Relaxed structures: Pd2In with Au on 8 of 16 Pd sites and Zn on 4 of 8 In sites

The cell and atoms relaxed within their starting symmetry. The learned potential PET-MAD chose the sites of any additives.

The crystal (Au8In4Pd8Zn4), relaxed in r2SCAN:
24
Lattice="7.0107 0.0169 0.052 -2.0057 6.7146 -0.0478 -2.4413 -3.4061 8.3682" pbc="T T T"
Au 5.095 5.39 0.442
Pd 2.585 2.006 0.512
In 4.794 0.349 0.936
In 0.394 3.633 0.865
Pd 2.418 -0.538 1.93
Pd 4.982 2.893 1.931
Au 0.188 1.16 2.233
Au 2.695 4.542 2.252
In 2.725 1.898 3.306
In -1.794 5.25 3.322
Pd 0.442 3.609 3.727
Pd 4.938 0.238 3.777
Au -2.162 2.896 4.847
Au 2.336 -0.419 4.936
Zn 0.007 1.304 4.95
Zn 4.48 -2.018 5.092
Pd -0.299 -1.119 6.022
Pd 2.233 2.292 5.977
Au -2.511 0.589 6.509
Au -0.042 3.903 6.505
Zn -2.467 3.221 7.468
Zn 2.197 -0.377 7.62
Au 0.105 1.227 7.614
Pd -2.574 -2.023 7.696
